Relaxed structures from a DFT study of the I2 stacking fault on (0001) in a random wurtzite Ga0.25Al0.75N alloy

They can include metastable forms and reference structures, such as a clean host or a free molecule. Learned potentials proposed many of the starting structures, and made any amorphous part.

The alloy (54 Al, 18 Ga and 72 N atoms), relaxed in r2SCAN:
144
Lattice="9.3739 -5.412 0 0 10.824 0 -1.5623 -0.902 15.1554" pbc="T T T"
Ga 4.678 -2.715 0.298
Ga 7.833 -2.708 0.303
Al 0 -0.007 0.318
Ga 3.119 0.013 0.289
Al 6.259 0.014 0.304
Al 1.573 2.714 0.287
Al 4.699 2.706 0.306
Al 7.806 2.699 0.31
Al 0.003 5.427 0.302
Al 3.111 5.417 0.315
Al 6.252 5.392 0.342
Al 1.533 8.111 0.294
N -0.004 -0.002 2.226
N 3.125 0.047 2.247
N 6.256 -0.004 2.216
N 1.566 2.668 2.182
N 4.739 2.684 2.204
N 7.809 2.708 2.22
N 6.253 5.401 2.245
N 0 5.458 2.206
N 3.122 5.463 2.215
N 1.512 8.105 2.195
N 4.72 -2.728 2.253
N 7.78 -2.735 2.256
Ga 3.113 -1.806 2.834
Al 6.252 -1.8 2.838
Al 1.548 0.901 2.842
Al 4.702 0.904 2.834
Al 7.81 0.913 2.832
Ga 0.001 3.612 2.846
Ga 3.139 3.607 2.838
Al 6.26 3.603 2.849
Al 1.56 6.328 2.843
Al -0.013 9.023 2.839
Al 7.808 -4.526 2.857
Al 4.697 6.303 2.85
N 6.283 -1.824 4.723
N 1.512 0.929 4.733
N 4.687 0.946 4.719
N 7.854 0.933 4.725
N 6.253 3.603 4.749
N 1.571 6.318 4.745
N 4.689 6.257 4.741
N -0.002 9.028 4.741
N 7.806 -4.52 4.757
N 3.085 -1.823 4.773
N 0.003 3.61 4.802
N 3.124 3.603 4.796
Al 0.009 5.422 5.337
Ga 4.689 -2.724 5.377
Al 7.814 -2.72 5.36
Al -0.009 -0.001 5.358
Ga 3.112 0.016 5.377
Ga 6.261 0.007 5.364
Al 1.562 2.705 5.37
Al 4.697 2.715 5.367
Al 7.817 2.718 5.351
Al 3.122 5.409 5.361
Al 6.253 5.398 5.361
Al 1.54 8.115 5.363
N -0.004 5.422 7.216
N 4.676 -2.712 7.327
N 7.761 -2.734 7.256
N 0.001 0.007 7.26
N 3.126 0.002 7.328
N 6.208 -0.021 7.306
N 1.604 2.674 7.262
N 4.705 2.695 7.267
N 7.814 2.756 7.25
N 3.165 5.393 7.26
N 6.249 5.406 7.264
N 1.559 8.171 7.256
Al 7.809 -4.522 7.866
Al 3.12 -1.8 7.898
Al 6.238 -1.813 7.895
Al 1.557 0.892 7.886
Al 4.679 0.907 7.901
Ga 7.804 0.916 7.899
Ga -0.004 3.599 7.869
Al 3.143 3.596 7.861
Al 6.249 3.611 7.876
Ga 1.57 6.327 7.885
Al 4.701 6.307 7.882
Al -0.001 9.038 7.88
N 7.824 -4.551 9.764
N 3.115 -1.809 9.8
N 6.214 -1.776 9.785
N 1.557 0.852 9.778
N 4.684 0.9 9.798
N 7.804 0.906 9.848
N 3.168 3.585 9.752
N 6.257 3.601 9.782
N -0.004 3.655 9.807
N 1.52 6.341 9.827
N 4.733 6.337 9.778
N -0.003 9.016 9.784
Al 4.682 -2.697 10.392
Ga 7.797 -2.713 10.421
Al 0.001 -0.016 10.398
Al 3.127 -0.006 10.398
Al 6.238 0.006 10.413
Ga 1.569 2.696 10.409
Al 4.703 2.697 10.39
Al 7.816 2.712 10.401
Al -0.013 5.426 10.433
Ga 3.131 5.414 10.401
Al 6.263 5.402 10.379
Al 1.555 8.134 10.412
N 4.692 -2.655 12.289
N 0.009 -0.009 12.302
N 3.121 0.005 12.301
N 6.247 0.003 12.312
N 1.516 2.686 12.349
N 4.686 2.668 12.283
N 7.856 2.681 12.294
N -0.01 5.406 12.326
N 3.085 5.432 12.336
N 6.298 5.429 12.27
N 1.565 8.125 12.316
N 7.806 -2.708 12.374
Al 7.837 -4.517 12.921
Al 3.126 -1.794 12.9
Al 6.247 -1.789 12.926
Al 1.562 0.892 12.914
Al 4.683 0.888 12.919
Al 7.805 0.896 12.919
Al -0.012 3.616 12.946
Ga 6.264 3.602 12.935
Al 1.535 6.327 12.924
Ga 4.701 6.325 12.917
Al 0.005 9.019 12.915
Ga 3.118 3.6 12.958
N 3.167 -1.782 14.802
N 6.254 -1.76 14.83
N -1.509 0.868 14.822
N 4.687 0.907 14.832
N 7.792 0.904 14.828
N 1.574 0.955 14.813
N 1.506 6.296 14.825
N -0.04 8.995 14.82
N -0.006 3.615 14.854
N 3.122 3.613 14.915
N 6.247 3.603 14.898
N 4.698 6.257 14.857

The alloy (54 Al, 18 Ga and 72 N atoms), relaxed in r2SCAN:
144
Lattice="9.3739 -5.412 0 0 10.824 0 0 1.804 15.1553" pbc="T T T"
Al 7.823 -2.722 0.32
Al 3.101 -0.013 0.293
Ga 6.243 -0.016 0.287
Al 1.561 2.697 0.309
Ga 4.682 2.712 0.304
Al 7.82 2.715 0.312
Ga 0.006 5.407 0.292
Al 3.126 5.426 0.302
Al 6.266 5.425 0.329
Al 1.561 8.133 0.298
Al 4.673 8.12 0.307
Al 0.006 10.829 0.315
N 7.819 -2.717 2.228
N 3.077 -0.017 2.194
N 6.283 -0.027 2.244
N 9.335 -0.031 2.247
N 1.557 2.702 2.22
N 7.817 2.699 2.222
N 3.122 5.376 2.193
N 6.302 5.396 2.222
N 1.559 8.163 2.203
N 4.683 8.166 2.209
N 0.003 10.831 2.223
N 4.687 2.748 2.259
Al 6.26 -1.819 2.841
Al 1.555 0.905 2.84
Ga 4.678 0.895 2.836
Al 7.811 0.903 2.838
Al 3.108 3.606 2.844
Al 6.264 3.611 2.84
Al 9.371 3.621 2.832
Ga 1.554 6.318 2.846
Ga 4.698 6.314 2.845
Al 3.121 9.03 2.841
Al 9.37 -1.82 2.851
Al 7.827 6.314 2.85
N 6.252 -1.862 4.734
N 1.563 0.911 4.741
N 7.845 0.881 4.723
N 3.074 3.635 4.735
N 6.251 3.653 4.724
N 3.133 9.023 4.744
N 0.043 9.053 4.725
N 9.369 -1.813 4.752
N 4.649 0.881 4.774
N 1.562 6.317 4.802
N 4.685 6.31 4.801
N 7.818 6.312 4.75
Al 1.57 8.128 5.337
Al 7.816 -2.718 5.36
Al 3.103 -0.003 5.363
Ga 6.252 -0.02 5.376
Al 1.553 2.706 5.358
Ga 4.675 2.722 5.377
Ga 7.825 2.713 5.365
Al 0.002 5.397 5.361
Al 3.123 5.411 5.371
Al 6.261 5.423 5.369
Al 4.685 8.116 5.361
Al 0.007 10.838 5.351
N 1.559 8.127 7.215
N 7.811 -2.711 7.262
N 6.238 -0.006 7.326
N 9.324 -0.028 7.258
N 3.121 0.053 7.255
N 1.562 2.713 7.259
N 4.688 2.708 7.328
N 7.771 2.684 7.308
N 3.166 5.38 7.263
N 6.268 5.401 7.27
N 4.729 8.1 7.259
N 0.003 10.873 7.251
Al 6.264 -1.81 7.882
Al 9.37 -1.817 7.867
Al 1.561 0.921 7.879
Al 4.681 0.905 7.898
Al 7.8 0.893 7.896
Al 3.119 3.597 7.886
Al 6.242 3.612 7.902
Ga 9.368 3.622 7.9
Ga 1.559 6.305 7.87
Al 4.706 6.303 7.86
Al 7.813 6.319 7.876
Ga 3.133 9.032 7.884
N 6.295 -1.78 9.776
N 1.559 0.899 9.782
N 4.675 0.896 9.798
N 7.776 0.928 9.786
N 0.01 3.565 9.763
N 3.118 3.555 9.779
N 6.247 3.604 9.8
N 4.73 6.293 9.752
N 7.82 6.311 9.782
N 1.562 6.36 9.809
N 3.084 9.047 9.825
N 9.369 3.612 9.85
Al 7.822 -2.712 10.386
Al 3.114 0.015 10.41
Al 6.24 0.009 10.392
Ga 9.362 -0.009 10.417
Al 1.559 2.69 10.4
Al 4.688 2.698 10.4
Al 7.804 2.71 10.412
Ga 3.135 5.398 10.408
Al 6.268 5.404 10.384
Al 1.554 8.132 10.436
Ga 4.696 8.125 10.402
Al 0.005 10.832 10.4
N 7.851 -2.681 12.28
N 3.117 0.005 12.31
N 6.243 0.055 12.288
N 1.559 2.699 12.304
N 4.682 2.708 12.306
N 7.817 2.702 12.313
N 3.09 5.38 12.349
N 6.254 5.375 12.274
N 1.561 8.11 12.332
N 4.652 8.148 12.337
N 0.044 10.802 12.292
N 0.001 5.409 12.365
Ga 6.259 -1.779 12.943
Al 1.564 0.904 12.919
Al 4.673 0.908 12.906
Al 7.81 0.904 12.909
Al 0.017 3.607 12.936
Al 3.118 3.586 12.921
Al 6.252 3.594 12.902
Al 1.562 6.313 12.935
Ga 4.688 6.31 12.941
Ga 7.826 6.31 12.932
Al 0 9.017 12.915
Al 3.102 9.036 12.935
N 7.813 0.843 14.8
N 1.546 0.904 14.828
N 4.634 0.879 14.811
N 0.003 3.601 14.846
N 3.088 3.576 14.826
N 6.289 3.63 14.802
N 1.612 6.288 14.832
N 3.113 9.027 14.846
N 0.001 9.065 14.822
N 6.249 -1.795 14.905
N 7.815 6.323 14.893
N 4.702 6.372 14.885

The alloy (54 Al, 18 Ga and 72 N atoms), relaxed in r2SCAN:
144
Lattice="9.3739 -5.412 0 0 10.824 0 1.5623 -0.902 15.1551" pbc="T T T"
Ga 7.822 -2.715 0.303
Al 3.119 -0.014 0.307
Ga 6.241 0.015 0.288
Al 9.385 0.019 0.31
Ga 1.577 2.698 0.291
Al 4.694 2.702 0.298
Al 7.82 2.709 0.299
Al 3.126 5.432 0.316
Al 6.245 5.411 0.334
Al 9.381 5.393 0.318
Al 1.555 8.121 0.304
Al 4.658 8.113 0.303
N 3.116 -0.006 2.218
N 6.247 0.047 2.246
N 9.38 0 2.22
N 1.527 2.675 2.247
N 4.687 2.661 2.19
N 7.86 2.686 2.199
N 9.378 5.402 2.226
N 3.123 5.46 2.217
N 6.25 5.46 2.229
N 1.558 8.125 2.215
N 4.636 8.106 2.202
N 7.853 -2.728 2.257
Ga 6.241 -1.807 2.833
Al 9.38 -1.797 2.84
Al 4.669 0.894 2.843
Al 7.824 0.906 2.833
Ga 3.121 3.61 2.845
Ga 6.261 3.603 2.843
Al 9.382 3.606 2.842
Al 1.559 6.33 2.834
Al 4.686 6.328 2.849
Al 3.11 9.023 2.84
Al 1.557 0.885 2.85
Al 7.826 6.303 2.85
N 3.122 -1.796 4.741
N 9.411 -1.822 4.724
N 4.636 0.926 4.734
N 7.812 0.947 4.719
N 9.377 3.605 4.744
N 1.605 6.348 4.726
N 4.697 6.318 4.749
N 7.817 6.256 4.74
N 6.212 -1.823 4.772
N 1.557 0.892 4.752
N 3.127 3.609 4.802
N 6.248 3.601 4.799
Al 3.133 5.422 5.337
Ga 7.816 -2.724 5.376
Al 3.115 -0.001 5.359
Ga 6.238 0.016 5.376
Ga 9.387 0.009 5.365
Al 1.566 2.691 5.362
Al 4.686 2.703 5.37
Al 7.823 2.716 5.368
Al 6.249 5.408 5.361
Al 9.379 5.398 5.361
Al 1.567 8.132 5.35
Al 4.665 8.116 5.363
N 3.12 5.421 7.216
N 1.565 8.168 7.249
N 4.683 -2.652 7.255
N 7.801 -2.711 7.326
N 3.124 0.007 7.26
N 6.251 0.002 7.328
N 9.333 -0.021 7.307
N 1.513 2.678 7.258
N 4.728 2.673 7.262
N 7.83 2.695 7.268
N 6.291 5.392 7.259
N 9.374 5.406 7.264
Al 7.825 -4.516 7.882
Al 3.123 -1.786 7.879
Al 6.244 -1.801 7.898
Al 9.362 -1.813 7.896
Al 1.559 0.889 7.868
Al 4.681 0.891 7.886
Al 7.804 0.907 7.902
Ga 3.122 3.599 7.87
Al 6.267 3.596 7.86
Al 9.375 3.612 7.877
Ga 1.556 6.329 7.899
Ga 4.695 6.327 7.882
N 7.855 -4.485 9.777
N 6.239 -1.811 9.798
N 9.338 -1.776 9.786
N 1.573 0.859 9.765
N 4.682 0.85 9.779
N 7.81 0.9 9.799
N 6.29 3.585 9.751
N 9.382 3.603 9.782
N 3.124 3.655 9.809
N 1.556 6.32 9.849
N 4.646 6.342 9.824
N 3.121 9.015 9.782
Al 4.678 -2.691 10.411
Al 7.805 -2.696 10.395
Al 3.125 -0.018 10.398
Al 6.252 -0.009 10.397
Al 9.366 0.007 10.412
Ga 1.55 2.699 10.418
Ga 4.695 2.692 10.413
Al 7.828 2.699 10.385
Al 3.115 5.428 10.433
Ga 6.255 5.415 10.401
Al 9.383 5.404 10.38
Al 1.568 8.126 10.405
N 9.408 -5.39 12.271
N 4.684 -2.701 12.311
N 7.813 -2.651 12.294
N 3.131 -0.011 12.301
N 6.251 -0.002 12.3
N 9.377 0.005 12.312
N 7.811 2.674 12.274
N 3.119 5.409 12.325
N 6.207 5.431 12.337
N 1.607 8.098 12.301
N 1.561 2.703 12.368
N 4.642 2.674 12.357
Ga 7.815 -4.491 12.93
Al 3.132 -1.803 12.926
Al 6.241 -1.799 12.909
Al 9.377 -1.79 12.916
Al 1.581 0.893 12.909
Al 4.69 0.876 12.918
Al 7.811 0.895 12.903
Al 3.116 3.617 12.94
Ga 9.384 3.607 12.934
Al 1.562 6.31 12.922
Al 4.661 6.329 12.931
Ga 6.243 3.597 12.957
N 6.211 -1.832 14.817
N 9.416 -1.779 14.813
N 1.571 0.839 14.8
N 4.738 0.865 14.82
N 7.819 0.96 14.805
N 3.133 3.655 14.84
N 1.562 6.323 14.834
N 4.67 6.319 14.837
N 3.122 9.015 14.839
N 6.246 3.61 14.914
N 9.368 3.614 14.897
N 7.767 6.296 14.881

The alloy (54 Al, 18 Ga and 72 N atoms), relaxed in r2SCAN:
144
Lattice="9.3739 -5.412 0 0 10.824 0 0 -1.804 15.1556" pbc="T T T"
Al 7.82 -4.524 0.314
Al 3.105 -1.81 0.275
Ga 6.247 -1.798 0.299
Al 1.552 0.886 0.28
Ga 4.679 0.906 0.285
Al 7.821 0.926 0.285
Ga 0.001 3.613 0.285
Al 3.122 3.611 0.288
Al 6.262 3.607 0.303
Al 1.569 6.327 0.291
Al 4.679 6.302 0.298
Al 0.009 9.016 0.296
N 7.816 -4.51 2.219
N 3.079 -1.787 2.178
N 9.332 -1.774 2.24
N 1.549 0.855 2.184
N 4.682 0.855 2.239
N 7.815 0.914 2.197
N 3.119 3.644 2.186
N 6.299 3.618 2.2
N 1.566 6.322 2.203
N 4.691 6.266 2.197
N 0.002 9.015 2.209
N 6.286 -1.78 2.25
Al 9.366 -5.425 2.832
Ga 4.675 -2.709 2.817
Al 7.814 -2.716 2.833
Al 3.106 -0.009 2.823
Al 6.265 0.014 2.828
Ga 1.552 2.696 2.835
Ga 4.697 2.708 2.841
Al 7.826 2.704 2.831
Al 0.002 5.435 2.82
Al 3.121 5.422 2.83
Al 6.259 5.404 2.825
Al 1.555 8.119 2.826
N 9.367 -5.42 4.743
N 7.85 -2.734 4.721
N 3.071 0.027 4.723
N 6.253 0.054 4.718
N 7.818 2.704 4.742
N 3.133 5.415 4.741
N 6.25 5.353 4.725
N 0.049 5.451 4.721
N 1.562 8.127 4.736
N 4.646 -2.725 4.763
N 1.562 2.703 4.801
N 4.685 2.704 4.805
Al 1.571 4.517 5.342
Ga 6.249 -3.628 5.372
Al 1.552 -0.902 5.361
Ga 4.675 -0.883 5.369
Ga 7.828 -0.895 5.355
Al 0.004 1.786 5.371
Al 3.123 1.801 5.375
Al 6.262 1.819 5.377
Al 4.685 4.508 5.367
Al 7.815 4.498 5.363
Al 0.008 7.233 5.358
Al 3.103 7.214 5.367
N 1.559 4.518 7.219
N 6.237 -3.614 7.324
N 9.324 -3.638 7.264
N 1.562 -0.895 7.262
N 4.688 -0.9 7.324
N 7.771 -0.924 7.302
N 3.166 1.77 7.267
N 6.269 1.794 7.274
N 4.729 4.492 7.263
N 7.811 4.505 7.264
N 0.003 7.267 7.255
N 3.121 7.269 7.258
Al 9.371 -5.425 7.871
Al 4.682 -2.701 7.898
Al 7.799 -2.714 7.895
Al 3.12 -0.012 7.887
Al 6.242 0.003 7.899
Ga 9.367 0.013 7.899
Ga 1.559 2.696 7.874
Al 4.705 2.694 7.862
Al 7.813 2.711 7.879
Ga 3.133 5.425 7.886
Al 6.263 5.407 7.884
Al 1.562 8.137 7.882
N 4.677 -2.71 9.801
N 7.776 -2.677 9.787
N 3.119 -0.053 9.781
N 0.011 -0.041 9.767
N 6.246 -0.004 9.798
N 9.369 0.005 9.848
N 4.73 2.684 9.753
N 7.821 2.701 9.784
N 1.56 2.754 9.813
N 3.085 5.439 9.827
N 6.294 5.436 9.778
N 1.559 8.115 9.785
Al 6.242 -3.599 10.394
Ga 9.36 -3.615 10.422
Al 1.56 -0.918 10.402
Al 4.688 -0.908 10.403
Al 7.804 -0.894 10.412
Ga 3.133 1.791 10.409
Al 6.268 1.795 10.385
Al 1.553 4.527 10.437
Ga 4.695 4.513 10.404
Al 7.823 4.501 10.382
Al 0.006 7.222 10.404
Al 3.116 7.23 10.412
N 6.249 -3.556 12.29
N 1.56 -0.911 12.306
N 4.68 -0.897 12.312
N 7.816 -0.894 12.31
N 3.081 1.776 12.349
N 6.254 1.765 12.275
N 1.562 4.508 12.331
N 4.652 4.528 12.341
N 7.852 4.529 12.271
N 0.047 7.192 12.298
N 3.122 7.218 12.311
N 9.37 -3.608 12.376
Al 4.677 -2.701 12.901
Al 7.807 -2.687 12.914
Al 0.012 -0.005 12.927
Al 3.113 -0.015 12.924
Al 6.25 -0.011 12.913
Al 1.557 2.715 12.939
Ga 7.827 2.7 12.932
Al 0.003 5.408 12.926
Al 3.108 5.425 12.937
Ga 6.263 5.428 12.934
Al 1.568 8.117 12.921
Ga 4.686 2.689 12.951
N 9.366 -5.457 14.822
N 4.643 -2.731 14.792
N 7.805 -2.651 14.799
N 3.075 0.021 14.822
N 6.281 0.027 14.812
N 1.601 2.739 14.829
N 0.009 5.419 14.832
N 3.13 5.411 14.839
N 1.555 8.112 14.821
N 4.697 2.692 14.895
N 7.82 2.701 14.883
N 6.257 5.365 14.878

The alloy (54 Al, 18 Ga and 72 N atoms), relaxed in r2SCAN:
144
Lattice="9.3739 -5.412 0 0 10.824 0 1.5623 0.902 15.1554" pbc="T T T"
Ga 6.246 -1.811 0.301
Ga 9.38 -1.807 0.296
Al 1.557 0.889 0.292
Ga 4.676 0.912 0.283
Al 7.823 0.925 0.274
Al 3.116 3.604 0.294
Al 6.251 3.602 0.303
Al 9.383 3.606 0.291
Al 1.561 6.332 0.278
Al 4.676 6.314 0.294
Al 7.824 6.298 0.305
Al 3.115 9.016 0.289
N 1.562 0.896 2.206
N 4.646 0.92 2.236
N 7.851 0.927 2.18
N 3.109 3.561 2.195
N 6.244 3.557 2.201
N 9.381 3.616 2.202
N 1.521 6.349 2.182
N 7.864 6.327 2.202
N 4.681 6.36 2.19
N 3.13 9.029 2.202
N 6.259 -1.848 2.25
N 9.376 -1.806 2.259
Al 7.826 -2.72 2.844
Al 3.113 -0.002 2.832
Ga 6.256 0.008 2.825
Al 9.376 0.003 2.813
Al 1.557 2.688 2.839
Al 4.673 2.708 2.832
Al 7.824 2.713 2.811
Ga 3.106 5.409 2.826
Ga 6.257 5.409 2.832
Al 9.388 5.406 2.832
Al 1.565 8.135 2.814
Al 4.68 8.13 2.841
N 7.815 -2.769 4.74
N 3.123 0.007 4.741
N 9.411 -0.023 4.705
N 1.556 2.694 4.749
N 4.634 2.737 4.729
N 7.812 2.755 4.704
N 9.381 5.407 4.743
N 4.693 8.121 4.749
N 1.611 8.153 4.716
N 6.216 -0.015 4.77
N 3.12 5.412 4.794
N 6.246 5.408 4.798
Al 3.132 7.223 5.344
Al 9.379 -3.625 5.369
Al 4.668 -0.902 5.368
Ga 7.817 -0.922 5.373
Al 3.115 1.804 5.364
Ga 6.238 1.825 5.372
Ga 9.388 1.812 5.351
Al 1.563 4.493 5.365
Al 4.682 4.511 5.374
Al 7.822 4.521 5.371
Al 6.246 7.212 5.37
Al 1.57 9.935 5.359
N 3.121 7.224 7.22
N 9.375 -3.615 7.269
N 7.802 -0.907 7.325
N 4.685 -0.848 7.259
N 3.125 1.812 7.263
N 6.251 1.808 7.326
N 9.333 1.782 7.299
N 1.511 4.482 7.259
N 4.726 4.479 7.265
N 7.83 4.499 7.27
N 6.291 7.197 7.265
N 1.566 9.971 7.255
Al 7.826 -2.711 7.884
Al 3.125 0.018 7.882
Al 6.247 0.006 7.898
Al 9.362 -0.007 7.895
Al 1.56 2.694 7.87
Al 4.683 2.696 7.887
Al 7.805 2.71 7.9
Ga 3.12 5.402 7.874
Al 6.268 5.4 7.862
Al 9.375 5.415 7.88
Ga 1.554 8.131 7.9
Ga 4.695 8.131 7.887
N 7.856 -2.682 9.779
N 3.122 -0.004 9.784
N 6.24 -0.005 9.8
N 9.338 0.029 9.786
N 1.573 2.665 9.766
N 4.681 2.654 9.78
N 7.809 2.702 9.799
N 6.292 5.389 9.753
N 9.383 5.405 9.784
N 3.121 5.459 9.812
N 4.647 8.145 9.828
N 1.557 8.123 9.85
Al 9.385 -3.617 10.381
Al 4.678 -0.887 10.412
Al 7.805 -0.893 10.394
Al 3.122 1.787 10.4
Al 6.25 1.798 10.402
Al 9.365 1.811 10.413
Ga 1.549 4.503 10.423
Ga 4.695 4.498 10.409
Al 7.829 4.501 10.387
Al 3.116 7.232 10.437
Ga 6.257 7.218 10.404
Al 1.569 9.929 10.405
N 9.416 -3.591 12.269
N 4.685 -0.898 12.312
N 7.812 -0.85 12.291
N 3.123 1.793 12.303
N 6.242 1.808 12.31
N 9.378 1.809 12.311
N 4.643 4.484 12.349
N 7.812 4.472 12.277
N 3.124 7.214 12.331
N 6.213 7.234 12.341
N 1.61 9.901 12.3
N 1.559 4.51 12.376
Ga 7.826 -2.692 12.929
Al 3.133 0.001 12.926
Al 6.241 0.006 12.904
Al 9.37 0.016 12.919
Al 1.577 2.7 12.926
Al 4.673 2.69 12.919
Al 7.811 2.694 12.911
Al 3.119 5.421 12.941
Ga 9.387 5.405 12.933
Al 1.564 8.116 12.92
Al 4.669 8.133 12.935
Ga 6.244 5.397 12.956
N 3.124 -0.004 14.832
N 6.21 -0.022 14.797
N 9.37 0.046 14.809
N 1.56 2.657 14.819
N 4.635 2.726 14.812
N 7.842 2.729 14.807
N 3.163 5.445 14.832
N 1.568 8.13 14.821
N 4.687 8.123 14.836
N 6.251 5.404 14.904
N 9.375 5.403 14.887
N 7.822 8.064 14.87

The alloy (54 Al, 18 Ga and 72 N atoms), relaxed in r2SCAN:
144
Lattice="9.3739 -5.412 0 0 10.824 0 -1.5623 0.902 15.1554" pbc="T T T"
Ga 6.245 -1.802 0.311
Al 1.551 0.889 0.277
Ga 4.687 0.915 0.281
Al 7.816 0.93 0.276
Ga 0 3.601 0.287
Al 3.117 3.601 0.293
Al 6.256 3.611 0.311
Al 1.566 6.327 0.275
Al 4.683 6.309 0.299
Al 7.818 6.3 0.317
Al 0.012 9.017 0.295
Al 3.115 9.005 0.277
N 1.517 0.916 2.179
N 4.725 0.925 2.238
N 7.771 0.939 2.18
N -0.016 3.564 2.241
N 3.114 3.554 2.194
N 6.252 3.616 2.216
N 4.731 6.329 2.198
N 7.811 6.312 2.224
N 1.559 6.357 2.175
N 0.009 9.027 2.207
N 3.133 8.971 2.181
N 6.25 -1.799 2.269
Ga 3.118 -0.005 2.81
Al 6.26 0.005 2.827
Al 1.552 2.693 2.828
Al 4.693 2.719 2.823
Al 7.816 2.725 2.818
Ga -0.015 5.418 2.83
Ga 3.13 5.406 2.828
Al 6.257 5.411 2.835
Al 1.564 8.129 2.828
Al 4.691 8.109 2.832
Al -0.007 10.824 2.829
Al 7.8 -2.721 2.854
N 0.002 0.008 4.738
N 6.292 -0.021 4.717
N 1.513 2.73 4.726
N 7.863 2.743 4.718
N 4.686 2.758 4.713
N 6.254 5.41 4.745
N 1.574 8.12 4.739
N 4.686 8.058 4.731
N 7.804 -2.716 4.76
N 3.087 -0.021 4.758
N -0.001 5.414 4.798
N 3.121 5.406 4.795
Al 0.011 7.225 5.343
Ga 4.691 -0.921 5.368
Al 7.816 -0.917 5.372
Al -0.009 1.803 5.365
Ga 3.114 1.819 5.371
Ga 6.265 1.816 5.355
Al 1.559 4.507 5.371
Al 4.696 4.523 5.374
Al 7.819 4.526 5.357
Al 3.121 7.211 5.366
Al 6.251 7.202 5.369
Al 1.543 9.919 5.366
N -0.003 7.226 7.22
N 4.676 -0.906 7.322
N 7.762 -0.929 7.265
N 1.56 -0.849 7.257
N 0 1.811 7.265
N 3.126 1.806 7.325
N 6.209 1.784 7.301
N 1.602 4.477 7.264
N 4.705 4.5 7.272
N 7.815 4.561 7.254
N 3.165 7.197 7.262
N 6.247 7.211 7.269
Al 4.699 -2.71 7.883
Al 7.809 -2.718 7.87
Al 0 0.018 7.882
Al 3.121 0.005 7.898
Al 6.236 -0.007 7.895
Al 1.558 2.694 7.887
Al 4.679 2.71 7.9
Ga 7.804 2.72 7.9
Ga -0.003 5.403 7.874
Al 3.142 5.4 7.862
Al 6.25 5.416 7.879
Ga 1.571 8.131 7.887
N 4.731 -2.681 9.777
N 7.823 -2.747 9.767
N 3.115 -0.005 9.8
N 6.213 0.029 9.786
N 1.557 2.654 9.781
N 4.684 2.703 9.798
N 3.167 5.389 9.752
N 6.259 5.405 9.783
N -0.002 5.459 9.813
N 1.523 8.145 9.829
N -0.002 10.819 9.785
N 7.807 2.711 9.85
Al 1.554 -0.887 10.412
Al 4.68 -0.893 10.394
Ga 7.797 -0.909 10.422
Al -0.002 1.787 10.401
Al 3.126 1.797 10.402
Al 6.241 1.812 10.412
Ga 1.571 4.497 10.409
Al 4.705 4.502 10.386
Al 7.818 4.517 10.406
Al -0.009 7.232 10.438
Ga 3.134 7.218 10.404
Al 6.26 7.207 10.38
N 6.289 -3.591 12.268
N 1.561 -0.899 12.312
N 4.687 -0.849 12.291
N -0.002 1.793 12.304
N 3.119 1.809 12.31
N 6.253 1.811 12.311
N 1.519 4.482 12.35
N 4.689 4.475 12.275
N 7.859 4.488 12.301
N -0.001 7.213 12.332
N 3.092 7.233 12.34
N 7.806 -0.902 12.376
Ga 4.702 -2.69 12.933
Al 7.822 -2.714 12.922
Al 0.009 -0.001 12.925
Al 3.117 0.006 12.904
Al 6.244 0.017 12.919
Al 1.551 2.689 12.92
Al 4.688 2.699 12.909
Al 7.813 2.703 12.923
Al -0.006 5.419 12.941
Ga 6.263 5.406 12.935
Al 1.548 8.129 12.933
Ga 3.121 5.396 12.955
N 7.8 -2.759 14.813
N 3.084 -0.02 14.798
N 6.243 0.051 14.809
N 1.514 2.721 14.815
N 4.72 2.742 14.803
N 7.819 2.715 14.828
N 0.037 5.439 14.833
N 1.569 8.113 14.831
N 0.001 10.816 14.829
N 3.127 5.402 14.903
N 6.255 5.406 14.889
N 4.697 8.072 14.874
